Relaxed crystal structures

Sc5Si4 (P41212), relaxed in r2SCAN:
{"group": "P4_12_12", "cell": {"a": 7.229, "c": 13.043}, "sites": [["Sc", "4a", 0.1783, 0.1783, 0], ["Sc", "8b", 0.0018, 0.644, 0.7124], ["Sc", "8b", 0.9979, 0.8578, 0.1222], ["Si", "8b", 0.0536, 0.2971, 0.812], ["Si", "8b", 0.1487, 0.7942, 0.9278]]}

Lu5Si4 (P41212), relaxed in r2SCAN:
{"group": "P4_12_12", "cell": {"a": 7.483, "c": 13.567}, "sites": [["Lu", "4a", 0.1791, 0.1791, 0], ["Lu", "8b", 0.0041, 0.6443, 0.7117], ["Lu", "8b", 0.9955, 0.8582, 0.1231], ["Si", "8b", 0.0537, 0.2976, 0.8124], ["Si", "8b", 0.1494, 0.7944, 0.9299]]}
